Relaxed structures: I4/mcm Ta5Si3(101) on I-42d CuInTe2(110)

2 cells of Ta5Si3(101) on 2 of CuInTe2(110), with [11-1] along [1-11]; the film is strained by +2.9% and −4.5% in the plane and +0.7% along its normal. The learned potential PET-MAD placed the film on the substrate, for up to three pairs of terminations. DFT then relaxed up to 6 Å on each side of the interface, with the rest of the substrate held and the rest of the film rigid, and the same atoms of each slab alone.

The interface (22 Cu, 22 In, 36 Si, 60 Ta and 44 Te atoms), relaxed in r2SCAN+rVV10:
184
Lattice="7.5997 0 0 2.5454 14.3344 0 0 0 50.4" pbc="T T F"
Te 2.293 6.181 7.039
Te 7.366 13.348 7.039
Te 7.584 2.795 7.149
Te 5.057 9.963 7.149
In 7.072 0.182 7.973
Cu 2.158 3.858 7.959
In 4.545 7.349 7.973
Cu 7.23 11.025 7.959
Cu 1.48 7.069 9.303
Cu 6.552 14.236 9.303
Te 3.759 2.514 9.367
Te 8.832 9.681 9.367
In 6.33 3.646 9.498
In 3.803 10.814 9.498
Te 6.535 6.421 9.668
Te 4.008 13.589 9.668
Te 2.629 6.36 11.518
Te 7.701 13.527 11.518
In 2.54 3.551 11.673
Cu 5.075 7.165 11.655
In 7.613 10.718 11.673
Cu 2.548 14.332 11.655
Te 7.515 2.565 11.822
Te 4.988 9.732 11.822
Te 6.252 6.149 13.716
Te 3.724 13.316 13.716
In 3.8 0 13.867
Cu 6.336 3.584 13.867
In 1.273 7.167 13.867
Cu 3.809 10.751 13.867
Te 3.889 2.81 14.017
Te 8.961 9.977 14.017
Te 7.689 2.81 15.911
Te 5.162 9.977 15.911
In 0 0 16.062
Cu 2.536 3.584 16.062
In 5.072 7.167 16.062
Cu 7.609 10.751 16.062
Te 2.452 6.149 16.212
Te 7.524 13.316 16.212
Te 3.715 2.565 18.107
Te 8.788 9.732 18.107
Cu 3.8 0 18.257
In 6.336 3.584 18.257
Cu 1.273 7.167 18.257
In 3.809 10.751 18.257
Te 6.425 6.394 18.407
Te 3.898 13.561 18.407
Te 2.625 6.394 20.302
Te 7.698 13.561 20.302
Cu 0 0 20.452
In 2.536 3.584 20.452
Cu 5.072 7.167 20.452
In 7.609 10.751 20.452
Te 7.515 2.565 20.602
Te 4.988 9.732 20.602
Te 6.252 6.149 22.497
Te 3.724 13.316 22.497
In 3.8 0 22.647
Cu 6.336 3.584 22.647
In 1.273 7.167 22.647
Cu 3.809 10.751 22.647
Te 3.889 2.81 22.797
Te 8.961 9.977 22.797
Te 7.797 2.676 24.559
Cu 7.375 10.855 24.597
Cu 2.54 3.627 24.793
Te 5.037 9.979 24.763
In 5.103 7.175 24.905
Te 7.544 13.361 24.947
Te 2.462 6.141 24.994
In 2.67 14.185 24.978
Te 8.76 9.756 26.439
Cu 3.679 0.24 26.753
In 6.433 3.526 26.792
Cu 8.773 7.274 26.895
Te 3.771 2.785 26.995
Te 6.424 6.312 27.339
In 3.91 10.62 27.367
Te 3.98 13.559 27.374
Te 7.791 13.901 28.728
Te 0.596 3.119 29.072
Te 2.58 6.686 29.133
In 9.17 10.016 29.108
Cu 5.092 6.263 29.623
In 4.427 2.571 29.809
Te 5.957 9.501 29.905
Cu 6.851 1.08 29.981
Ta 7.99 5.572 30.649
Ta 9.198 12.714 30.698
Ta 2 1.524 31.161
Ta 3.298 8.717 31.181
Ta 4.658 0.333 31.602
Si 5.574 5.01 31.618
Ta 6.098 7.472 31.73
Ta 8.269 10.071 31.746
Ta 6.942 2.908 31.788
Si 6.889 12.207 31.782
Si 1.8 3.918 31.887
Si 3.119 11.129 31.862
Ta 3.212 6.089 32.023
Ta 4.553 13.272 32.174
Si 7.494 0.435 32.311
Si 8.753 7.622 32.314
Ta 4.104 3.14 32.711
Ta 5.397 10.322 32.673
Ta 7.826 5.405 33.399
Ta 9.12 12.606 33.456
Si 3.119 0.942 33.744
Si 4.392 8.103 33.697
Ta 1.075 2.482 34.037
Ta 2.359 9.661 34.025
Ta 5.716 1.046 34.074
Ta 6.988 8.215 34.105
Si 2.6 4.634 34.165
Si 3.89 11.792 34.193
Ta 5.056 5.718 34.31
Ta 6.35 12.901 34.374
Si 6.343 3.536 34.533
Si 7.629 10.71 34.521
Ta 2.202 7.038 34.954
Ta 3.483 14.201 34.997
Ta 3.938 2.987 35.641
Ta 5.228 10.151 35.641
Si 7.364 6.468 36.014
Si 8.644 13.649 36.036
Ta 1.061 4.309 36.295
Ta 2.334 11.476 36.295
Ta 6.695 1.792 36.433
Si 3.522 5.377 36.431
Ta 7.968 8.96 36.433
Si 4.795 12.544 36.431
Ta 3.787 0.359 36.572
Ta 5.059 7.526 36.572
Si 1.732 1.906 36.813
Si 3.005 9.073 36.813
Ta 5.907 4.609 37.2
Ta 7.179 11.776 37.2
Ta 2.047 6.88 37.938
Ta 3.32 14.047 37.938
Si 4.951 2.415 38.325
Si 6.224 9.583 38.325
Ta 2.895 3.958 38.57
Ta 4.168 11.125 38.57
Ta 7.597 2.539 38.709
Si 4.449 6.103 38.691
Ta 8.87 9.706 38.709
Si 5.722 13.271 38.691
Ta 5.638 0.009 38.84
Ta 6.911 7.176 38.84
Si 8.203 5.024 39.136
Si 9.476 12.191 39.136
Ta 2.741 1.332 39.481
Ta 4.014 8.499 39.481
Ta 5.786 4.462 40.181
Ta 7.058 11.629 40.181
Si 0.298 0.756 40.531
Si 1.571 7.924 40.531
Ta 2.927 5.796 40.786
Ta 4.199 12.963 40.786
Ta 0.958 3.262 41.018
Si 5.407 6.871 40.97
Ta 2.231 10.429 41.018
Si 6.679 14.038 40.97
Ta 5.623 1.857 41.103
Ta 6.896 9.024 41.103
Si 3.545 3.358 41.276
Si 4.817 10.525 41.276
Ta 7.793 6.032 41.84
Ta 9.066 13.199 41.84
Ta 2.572 1.201 42.435
Ta 3.845 8.368 42.435
Ta 4.72 5.246 42.851
Ta 5.992 12.413 42.851
Si 6.867 3.826 42.979
Si 8.139 10.993 42.979
Ta 7.409 1.329 43.16
Ta 8.682 8.496 43.16
Si 4.927 0.356 43.275
Ta 1.951 3.893 43.308
Si 6.2 7.523 43.275
Ta 3.223 11.061 43.308
Si 2.475 6.37 43.477
Si 3.747 13.537 43.477

The strained slab of I4/mcm Ta5Si3(101) alone (36 Si and 60 Ta atoms), relaxed in r2SCAN+rVV10:
96
Lattice="7.5997 0 0 2.5454 14.3344 0 0 0 25.92" pbc="T T F"
Ta 7.962 5.699 6.588
Ta 9.233 12.865 6.588
Ta 2.158 1.52 7.201
Ta 3.431 8.687 7.201
Si 5.622 5.022 7.369
Si 6.894 12.189 7.369
Si 1.852 3.968 7.529
Si 3.125 11.134 7.53
Ta 4.722 0.365 7.572
Ta 5.995 7.532 7.572
Ta 7.003 2.898 7.701
Ta 8.275 10.065 7.701
Ta 3.349 6.072 8.012
Ta 4.621 13.239 8.012
Si 7.547 0.448 8.097
Si 8.82 7.616 8.098
Ta 4.166 3.16 8.52
Ta 5.438 10.327 8.52
Ta 7.912 5.425 9.247
Ta 9.184 12.592 9.246
Si 3.2 0.964 9.643
Si 4.473 8.131 9.642
Ta 1.159 2.538 9.835
Ta 2.431 9.705 9.835
Ta 5.794 1.048 9.922
Ta 7.066 8.215 9.922
Si 2.676 4.632 10.027
Si 3.949 11.799 10.027
Ta 5.127 5.722 10.189
Ta 6.399 12.889 10.189
Si 6.408 3.542 10.364
Si 7.681 10.709 10.364
Ta 2.272 7.047 10.801
Ta 3.545 14.214 10.8
Ta 4.009 2.996 11.497
Ta 5.282 10.164 11.497
Si 7.436 6.492 11.875
Si 8.709 13.659 11.874
Ta 1.121 4.323 12.133
Ta 2.393 11.491 12.133
Ta 6.755 1.807 12.271
Si 3.581 5.391 12.269
Ta 8.027 8.974 12.271
Si 4.854 12.558 12.269
Ta 3.846 0.373 12.409
Ta 5.119 7.541 12.409
Si 1.792 1.921 12.651
Si 3.064 9.088 12.651
Ta 5.966 4.624 13.038
Ta 7.239 11.791 13.038
Ta 2.106 6.895 13.776
Ta 3.379 14.062 13.776
Si 5.01 2.43 14.163
Si 6.283 9.597 14.163
Ta 2.954 3.973 14.408
Ta 4.227 11.14 14.408
Ta 7.657 2.553 14.547
Si 4.509 6.118 14.529
Ta 8.93 9.72 14.547
Si 5.782 13.285 14.529
Ta 5.698 0.023 14.678
Ta 6.97 7.191 14.678
Si 8.262 5.038 14.974
Si 9.535 12.206 14.974
Ta 2.801 1.346 15.319
Ta 4.073 8.513 15.319
Ta 5.845 4.476 16.019
Ta 7.118 11.643 16.019
Si 0.357 0.771 16.369
Si 1.63 7.938 16.369
Ta 2.986 5.811 16.624
Ta 4.259 12.978 16.624
Si 5.466 6.885 16.808
Si 6.739 14.052 16.808
Ta 5.683 1.871 16.941
Ta 1.018 3.276 16.856
Ta 6.955 9.039 16.941
Ta 2.29 10.444 16.856
Si 3.604 3.372 17.114
Si 4.877 10.54 17.114
Ta 7.853 6.047 17.678
Ta 9.125 13.214 17.678
Ta 2.632 1.216 18.273
Ta 3.904 8.383 18.273
Ta 4.779 5.261 18.689
Ta 6.052 12.428 18.689
Si 6.926 3.841 18.817
Si 8.199 11.008 18.817
Ta 7.468 1.344 18.998
Ta 8.741 8.511 18.998
Si 4.986 0.371 19.112
Ta 2.01 3.908 19.146
Si 6.259 7.538 19.112
Ta 3.283 11.075 19.146
Si 2.534 6.385 19.315
Si 3.807 13.552 19.315

The interface (22 Cu, 22 In, 36 Si, 60 Ta and 44 Te atoms), relaxed in r2SCAN+rVV10:
184
Lattice="7.5997 0 0 2.5454 14.3344 0 0 0 50.4" pbc="T T F"
Te 2.293 6.181 7
Te 7.366 13.348 7
Te 7.584 2.795 7.111
Te 5.057 9.963 7.111
In 7.072 0.182 7.934
Cu 2.158 3.858 7.92
In 4.545 7.349 7.934
Cu 7.23 11.025 7.92
Te 3.759 2.514 9.328
Cu 1.48 7.069 9.264
Te 8.832 9.681 9.328
Cu 6.552 14.236 9.264
In 6.33 3.646 9.459
In 3.803 10.814 9.459
Te 6.535 6.421 9.629
Te 4.008 13.589 9.629
Te 2.629 6.36 11.48
Te 7.701 13.527 11.48
In 2.54 3.551 11.634
Cu 5.075 7.165 11.616
In 7.613 10.718 11.634
Cu 2.548 14.332 11.616
Te 7.515 2.565 11.783
Te 4.988 9.732 11.783
Te 6.252 6.149 13.677
Te 3.724 13.316 13.677
In 3.8 0 13.828
Cu 6.336 3.584 13.828
In 1.273 7.167 13.828
Cu 3.809 10.751 13.828
Te 3.889 2.81 13.978
Te 8.961 9.977 13.978
Te 7.689 2.81 15.873
Te 5.162 9.977 15.873
In 0 0 16.023
Cu 2.536 3.584 16.023
In 5.072 7.167 16.023
Cu 7.609 10.751 16.023
Te 2.452 6.149 16.173
Te 7.524 13.316 16.173
Te 3.715 2.565 18.068
Te 8.788 9.732 18.068
Cu 3.8 0 18.218
In 6.336 3.584 18.218
Cu 1.273 7.167 18.218
In 3.809 10.751 18.218
Te 6.425 6.394 18.368
Te 3.898 13.561 18.368
Te 2.625 6.394 20.263
Te 7.698 13.561 20.263
Cu 0 0 20.413
In 2.536 3.584 20.413
Cu 5.072 7.167 20.413
In 7.609 10.751 20.413
Te 7.515 2.565 20.563
Te 4.988 9.732 20.563
Te 6.252 6.149 22.458
Te 3.724 13.316 22.458
In 3.8 0 22.608
Cu 6.336 3.584 22.608
In 1.273 7.167 22.608
Cu 3.809 10.751 22.608
Te 3.889 2.81 22.759
Te 8.961 9.977 22.759
Te 7.677 2.838 24.61
Te 5.18 10.005 24.628
Cu 7.603 10.784 24.749
In 0.022 0.038 24.808
Cu 2.511 3.544 24.766
In 5.021 7.204 24.799
Te 2.428 6.095 24.928
Te 7.562 13.322 24.994
Te 3.754 2.473 26.733
Cu 8.647 7.238 26.706
Te 8.696 9.785 26.835
In 6.278 3.727 26.871
In 3.708 10.725 26.926
Te 3.974 13.553 27.121
Cu 6.458 14.26 27.129
Te 6.253 6.509 27.27
Te 2.126 6.562 29.047
Te 7.444 2.698 29.154
In 2.78 3.042 29.269
Te 5.333 10.182 29.276
Cu 0.673 0.116 29.373
Te 7.509 13.31 29.577
In 9.199 9.488 29.824
Cu 6.034 6.191 29.937
Ta 4.711 12.425 30.981
Ta 3.446 5.204 31.142
Si 1.817 0.586 31.433
Ta 7.328 11.135 31.361
Ta 6.054 3.994 31.454
Ta 8.338 6.446 31.619
Si 7.051 8.634 31.638
Ta 9.586 13.623 31.552
Si 5.812 1.526 31.746
Si 3.18 7.643 31.667
Ta 3.453 2.569 32.006
Ta 4.666 9.733 31.998
Si 2.612 11.269 32.076
Si 1.347 4.072 32.197
Ta 6.699 14.005 32.405
Ta 5.495 6.785 32.493
Ta 0.381 1.885 33.224
Ta 1.665 9.066 33.186
Si 5.777 11.777 33.49
Si 4.533 4.61 33.608
Ta 8.38 11.847 33.797
Ta 3.744 13.351 33.75
Ta 7.127 4.684 33.859
Ta 2.475 6.169 33.859
Si 2.738 1.107 34.004
Si 4.016 8.27 34.022
Si 6.435 0.001 34.246
Ta 5.216 2.221 34.229
Ta 6.47 9.398 34.163
Si 7.727 7.188 34.285
Ta 2.333 3.518 34.794
Ta 3.586 10.693 34.76
Ta 6.608 13.792 35.423
Ta 5.358 6.647 35.47
Si 7.488 2.969 35.822
Si 8.74 10.136 35.771
Ta 1.163 0.803 36.096
Ta 2.442 7.989 36.111
Ta 8.071 5.463 36.204
Si 4.904 9.041 36.25
Ta 9.34 12.622 36.174
Si 3.62 1.846 36.259
Ta 5.179 4.015 36.375
Ta 6.452 11.182 36.375
Si 3.125 5.562 36.616
Si 4.397 12.73 36.616
Ta 6.027 1.098 37.004
Ta 7.299 8.265 37.004
Ta 2.167 3.369 37.742
Ta 3.44 10.536 37.742
Si 6.343 6.072 38.129
Si 7.616 13.239 38.129
Ta 3.015 0.447 38.373
Ta 4.287 7.614 38.373
Si 4.552 2.598 38.513
Ta 1.381 6.182 38.51
Si 5.825 9.765 38.513
Ta 2.653 13.349 38.51
Ta 7.014 3.668 38.648
Ta 8.286 10.835 38.648
Si 0.711 1.505 38.953
Si 1.983 8.672 38.953
Ta 4.134 5.003 39.281
Ta 5.407 12.17 39.281
Ta 5.884 0.942 39.969
Ta 7.156 8.11 39.969
Si 1.7 4.428 40.35
Si 2.972 11.596 40.35
Ta 2.99 2.264 40.571
Ta 4.263 9.431 40.571
Si 5.479 3.349 40.74
Si 6.752 10.517 40.74
Ta 6.967 5.47 40.917
Ta 2.319 6.924 40.876
Ta 8.24 12.637 40.917
Ta 3.592 14.092 40.876
Si 4.928 7.017 41.117
Si 6.2 14.184 41.117
Ta 7.853 2.555 41.605
Ta 9.125 9.722 41.605
Ta 3.977 4.805 42.257
Ta 5.25 11.972 42.257
Ta 4.8 1.83 42.68
Ta 6.073 8.997 42.68
Si 7.012 0.431 42.924
Si 8.285 7.598 42.924
Ta 1.126 5.067 42.976
Ta 2.398 12.234 42.976
Ta 2.166 0.357 43.191
Si 6.341 3.918 43.213
Ta 3.439 7.524 43.191
Si 7.614 11.085 43.213
Si 2.479 2.882 43.252
Si 3.751 10.049 43.252
Ta 6.045 6.386 43.511
Ta 7.317 13.553 43.511

The strained slab of I4/mcm Ta5Si3(101) alone (36 Si and 60 Ta atoms), relaxed in r2SCAN+rVV10:
96
Lattice="7.5997 0 0 2.5454 14.3344 0 0 0 25.6" pbc="T T F"
Ta 3.475 5.253 6.652
Ta 4.749 12.42 6.651
Si 1.85 0.553 6.911
Si 5.762 1.596 6.939
Si 3.123 7.721 6.911
Si 7.035 8.763 6.939
Ta 6.003 4.125 6.967
Ta 7.276 11.293 6.967
Ta 8.335 6.561 7.14
Ta 9.608 13.729 7.14
Ta 3.45 2.611 7.441
Si 1.29 4.106 7.445
Ta 4.723 9.779 7.44
Si 2.564 11.274 7.446
Ta 5.485 6.859 7.899
Ta 6.757 14.026 7.899
Ta 0.369 1.943 8.53
Ta 1.642 9.111 8.53
Si 4.54 4.679 9.067
Si 5.813 11.846 9.067
Ta 2.491 6.225 9.235
Ta 3.763 13.392 9.235
Ta 7.144 4.746 9.265
Ta 8.417 11.913 9.265
Si 2.718 1.156 9.413
Si 3.991 8.323 9.413
Ta 5.193 2.261 9.574
Ta 6.466 9.428 9.574
Si 6.478 0.078 9.759
Si 7.75 7.245 9.759
Ta 2.315 3.561 10.169
Ta 3.587 10.728 10.169
Ta 5.351 6.702 10.887
Ta 6.623 13.869 10.887
Si 7.48 3.013 11.206
Si 8.753 10.181 11.206
Ta 1.169 0.87 11.529
Ta 2.442 8.037 11.529
Ta 8.073 5.495 11.633
Ta 9.346 12.662 11.633
Si 3.63 1.924 11.66
Si 4.903 9.091 11.66
Ta 5.188 4.072 11.793
Ta 6.461 11.24 11.793
Si 3.134 5.62 12.034
Si 4.406 12.787 12.034
Ta 6.035 1.155 12.422
Ta 7.308 8.323 12.422
Ta 2.175 3.426 13.16
Ta 3.448 10.594 13.16
Si 6.352 6.129 13.547
Si 7.625 13.296 13.547
Ta 3.023 0.504 13.791
Ta 4.296 7.672 13.791
Si 4.561 2.655 13.931
Ta 1.389 6.239 13.928
Si 5.833 9.822 13.931
Ta 2.662 13.406 13.928
Ta 7.022 3.725 14.066
Ta 8.295 10.892 14.066
Si 0.719 1.562 14.371
Si 1.992 8.729 14.371
Ta 4.143 5.06 14.699
Ta 5.416 12.228 14.699
Ta 5.893 1 15.387
Ta 7.165 8.167 15.387
Si 1.708 4.486 15.768
Si 2.981 11.653 15.768
Ta 2.999 2.321 15.989
Ta 4.271 9.488 15.989
Si 5.488 3.407 16.158
Si 6.76 10.574 16.158
Ta 6.976 5.527 16.335
Ta 2.328 6.982 16.294
Ta 8.249 12.694 16.335
Ta 3.601 14.149 16.294
Si 4.936 7.074 16.535
Si 6.209 14.242 16.535
Ta 7.861 2.612 17.023
Ta 9.134 9.779 17.023
Ta 3.986 4.862 17.674
Ta 5.259 12.029 17.674
Ta 4.809 1.887 18.098
Ta 6.082 9.054 18.098
Si 7.021 0.488 18.342
Si 8.294 7.655 18.342
Ta 1.134 5.124 18.394
Ta 2.407 12.292 18.394
Ta 2.175 0.414 18.608
Si 6.35 3.975 18.631
Ta 3.447 7.581 18.608
Si 7.623 11.142 18.631
Si 2.487 2.939 18.67
Si 3.76 10.106 18.67
Ta 6.053 6.443 18.929
Ta 7.326 13.61 18.929

The interface (22 Cu, 22 In, 36 Si, 60 Ta and 44 Te atoms), relaxed in r2SCAN+rVV10:
184
Lattice="7.5997 0 0 2.5454 14.3344 0 0 0 50.4" pbc="T T F"
Te 2.293 6.181 6.818
Te 7.366 13.348 6.818
Te 7.584 2.795 6.929
Te 5.057 9.963 6.929
Cu 2.158 3.858 7.738
Cu 7.23 11.025 7.738
In 7.072 0.182 7.752
In 4.545 7.349 7.752
Te 3.759 2.514 9.146
Cu 1.48 7.069 9.082
Te 8.832 9.681 9.146
Cu 6.552 14.236 9.082
In 6.33 3.646 9.277
In 3.803 10.814 9.277
Te 6.535 6.421 9.447
Te 4.008 13.589 9.447
Te 2.629 6.36 11.298
Te 7.701 13.527 11.298
Cu 5.075 7.165 11.434
Cu 2.548 14.332 11.434
In 2.54 3.551 11.452
In 7.613 10.718 11.452
Te 7.515 2.565 11.601
Te 4.988 9.732 11.601
Te 6.252 6.149 13.495
Te 3.724 13.316 13.495
In 3.8 0 13.646
Cu 6.336 3.584 13.646
In 1.273 7.167 13.646
Cu 3.809 10.751 13.646
Te 3.889 2.81 13.796
Te 8.961 9.977 13.796
Te 7.689 2.81 15.691
Te 5.162 9.977 15.691
In 0 0 15.841
Cu 2.536 3.584 15.841
In 5.072 7.167 15.841
Cu 7.609 10.751 15.841
Te 2.452 6.149 15.991
Te 7.524 13.316 15.991
Te 3.715 2.565 17.886
Te 8.788 9.732 17.886
Cu 3.8 0 18.036
In 6.336 3.584 18.036
Cu 1.273 7.167 18.036
In 3.809 10.751 18.036
Te 6.425 6.394 18.186
Te 3.898 13.561 18.186
Te 2.625 6.394 20.081
Te 7.698 13.561 20.081
Cu 0 0 20.231
In 2.536 3.584 20.231
Cu 5.072 7.167 20.231
In 7.609 10.751 20.231
Te 7.515 2.565 20.381
Te 4.988 9.732 20.381
Te 6.252 6.149 22.276
Te 3.724 13.316 22.276
In 3.8 0 22.426
Cu 6.336 3.584 22.426
In 1.273 7.167 22.426
Cu 3.809 10.751 22.426
Te 3.889 2.81 22.577
Te 8.961 9.977 22.577
Te 5.186 9.973 24.448
Te 7.585 2.772 24.492
Cu 7.547 10.869 24.486
In 5.069 7.176 24.604
Cu 2.473 3.42 24.655
Te 2.507 6.007 24.676
In 2.654 14.278 24.73
Te 7.562 13.382 24.77
Te 8.889 9.745 26.358
Cu 1.3 7.186 26.57
In 5.911 3.529 26.651
In 3.873 10.732 26.816
Cu 6.351 14.297 26.836
Te 3.354 2.518 26.894
Te 6.482 6.344 26.91
Te 3.945 13.512 27.146
Te 7.986 12.544 28.478
Te 2.868 6.575 28.606
Te 7.028 2.305 28.946
In 8.213 8.617 28.899
Cu 5.336 7.391 28.991
Te 4.434 10.056 29.625
In 2.684 2.887 29.964
Cu 9.552 14.08 30.074
Ta 5.097 1.758 31.029
Si 2.094 5.316 31.024
Si 6.028 6.358 31.035
Ta 8.491 11.429 30.954
Si 7.244 13.598 30.991
Ta 7.292 4.166 31.124
Ta 6.427 8.841 31.051
Ta 3.61 7.523 31.233
Si 3.354 12.45 31.158
Ta 2.411 0.271 31.444
Si 9.198 9.075 31.689
Si 0.451 1.849 31.817
Ta 4.477 4.504 32.001
Ta 5.725 11.699 31.97
Ta 8.191 6.82 32.544
Ta 9.444 14.017 32.73
Si 3.503 2.369 33.136
Si 4.757 9.552 33.143
Ta 2.675 11.077 33.301
Ta 6.103 2.443 33.369
Ta 1.439 3.909 33.37
Si 2.958 6.054 33.389
Ta 7.351 9.604 33.381
Si 4.22 13.191 33.449
Ta 5.403 7.131 33.557
Ta 6.674 14.292 33.641
Si 7.948 12.116 33.742
Si 6.715 4.976 33.772
Ta 2.538 8.447 34.232
Ta 1.307 1.272 34.29
Ta 4.329 4.417 34.913
Ta 5.588 11.569 34.914
Si 6.465 0.733 35.329
Si 7.716 7.866 35.268
Ta 1.44 5.735 35.567
Ta 2.704 12.898 35.576
Ta 7.055 3.228 35.685
Si 3.888 6.795 35.698
Ta 8.328 10.38 35.675
Si 5.163 13.947 35.737
Ta 5.431 8.94 35.849
Ta 4.159 1.792 35.868
Si 2.108 3.313 36.094
Si 3.381 10.48 36.094
Ta 6.283 6.016 36.482
Ta 7.555 13.183 36.482
Ta 1.15 1.12 37.22
Ta 2.423 8.287 37.22
Si 5.327 3.822 37.607
Si 6.6 10.99 37.607
Ta 3.271 5.365 37.851
Ta 4.544 12.532 37.851
Si 3.536 0.349 37.991
Ta 7.964 3.933 37.989
Si 4.808 7.516 37.991
Ta 9.236 11.1 37.989
Ta 5.997 1.419 38.127
Ta 7.27 8.586 38.127
Si 8.56 6.424 38.383
Si 9.833 13.591 38.383
Ta 3.132 2.757 38.753
Ta 4.405 9.925 38.753
Ta 6.146 5.858 39.433
Ta 7.419 13.025 39.433
Si 0.725 2.199 39.848
Si 1.998 9.366 39.848
Ta 2.005 0.028 40.088
Ta 3.277 7.195 40.088
Si 4.463 1.105 40.227
Si 5.736 8.272 40.227
Ta 1.348 4.684 40.307
Ta 2.62 11.851 40.307
Ta 5.976 3.213 40.396
Ta 7.249 10.381 40.396
Si 3.947 4.784 40.606
Si 5.219 11.951 40.606
Ta 6.836 0.321 41.003
Ta 8.108 7.489 41.003
Ta 2.958 2.578 41.731
Ta 4.231 9.746 41.731
Si 7.267 5.245 42.222
Ta 5.143 6.782 42.22
Si 8.54 12.412 42.222
Ta 6.415 13.949 42.22
Ta 7.731 2.755 42.498
Ta 9.003 9.922 42.498
Ta 2.383 5.348 42.655
Ta 3.656 12.515 42.655
Si 5.242 1.766 42.771
Si 6.515 8.933 42.771
Si 1.591 0.673 42.948
Si 2.864 7.84 42.948
Ta 5.035 4.209 43.026
Ta 6.308 11.376 43.026
Ta 6.796 0.061 43.655
Ta 8.069 7.228 43.655

The strained slab of I4/mcm Ta5Si3(101) alone (36 Si and 60 Ta atoms), relaxed in r2SCAN+rVV10:
96
Lattice="7.5997 0 0 2.5454 14.3344 0 0 0 25.92" pbc="T T F"
Si 5.903 6.532 6.602
Si 7.176 13.699 6.602
Ta 5.129 1.866 6.746
Ta 6.402 9.033 6.746
Si 2.151 5.292 6.776
Si 3.423 12.459 6.776
Ta 7.21 4.356 6.854
Ta 8.483 11.523 6.854
Ta 2.339 0.385 7.192
Si 7.839 1.911 7.215
Ta 3.611 7.552 7.192
Si 9.112 9.079 7.215
Ta 4.512 4.523 7.657
Ta 5.785 11.69 7.657
Ta 8.168 6.829 8.195
Ta 9.441 13.997 8.195
Si 3.526 2.351 8.811
Si 4.799 9.518 8.811
Ta 1.413 3.848 8.943
Ta 2.686 11.015 8.943
Ta 6.106 2.424 9.071
Si 2.929 5.986 9.079
Ta 7.378 9.591 9.071
Si 4.202 13.154 9.079
Ta 5.407 7.086 9.263
Ta 6.679 14.253 9.263
Si 6.756 4.95 9.509
Si 8.029 12.117 9.509
Ta 1.283 1.233 9.879
Ta 2.556 8.4 9.879
Ta 4.333 4.386 10.6
Ta 5.605 11.553 10.6
Si 6.474 0.667 10.955
Si 7.746 7.834 10.955
Ta 1.442 5.683 11.22
Ta 2.715 12.85 11.22
Ta 7.067 3.17 11.363
Si 3.892 6.768 11.378
Ta 8.34 10.337 11.363
Si 5.165 13.935 11.378
Ta 4.185 1.746 11.525
Ta 5.458 8.913 11.525
Si 2.125 3.284 11.759
Si 3.397 10.452 11.759
Ta 6.299 5.987 12.146
Ta 7.572 13.155 12.146
Ta 1.167 1.091 12.884
Ta 2.439 8.258 12.884
Si 5.343 3.794 13.271
Si 6.616 10.961 13.271
Ta 3.287 5.337 13.516
Ta 4.56 12.504 13.516
Si 3.552 0.32 13.655
Ta 7.98 3.904 13.653
Si 4.824 7.487 13.655
Ta 9.253 11.071 13.653
Ta 6.013 1.39 13.791
Ta 7.286 8.557 13.791
Si 8.577 6.395 14.047
Si 9.849 13.563 14.047
Ta 3.149 2.729 14.418
Ta 4.421 9.896 14.418
Ta 6.162 5.829 15.097
Ta 7.435 12.996 15.097
Si 0.742 2.17 15.512
Si 2.014 9.337 15.512
Ta 2.021 -0.001 15.753
Ta 3.294 7.167 15.753
Si 4.479 1.076 15.892
Si 5.752 8.243 15.892
Ta 1.364 4.655 15.971
Ta 2.637 11.823 15.971
Ta 5.993 3.185 16.061
Ta 7.265 10.352 16.061
Si 3.963 4.755 16.27
Si 5.236 11.923 16.27
Ta 6.852 0.293 16.668
Ta 8.124 7.46 16.668
Ta 2.975 2.55 17.396
Ta 4.247 9.717 17.396
Si 7.283 5.217 17.886
Ta 5.159 6.753 17.884
Si 8.556 12.384 17.886
Ta 6.432 13.92 17.884
Ta 7.747 2.726 18.163
Ta 9.02 9.893 18.163
Ta 2.399 5.319 18.319
Ta 3.672 12.486 18.319
Si 5.258 1.737 18.436
Si 6.531 8.904 18.436
Si 1.608 0.644 18.613
Si 2.881 7.812 18.613
Ta 5.051 4.18 18.69
Ta 6.324 11.347 18.69
Ta 6.813 0.032 19.32
Ta 8.085 7.199 19.32
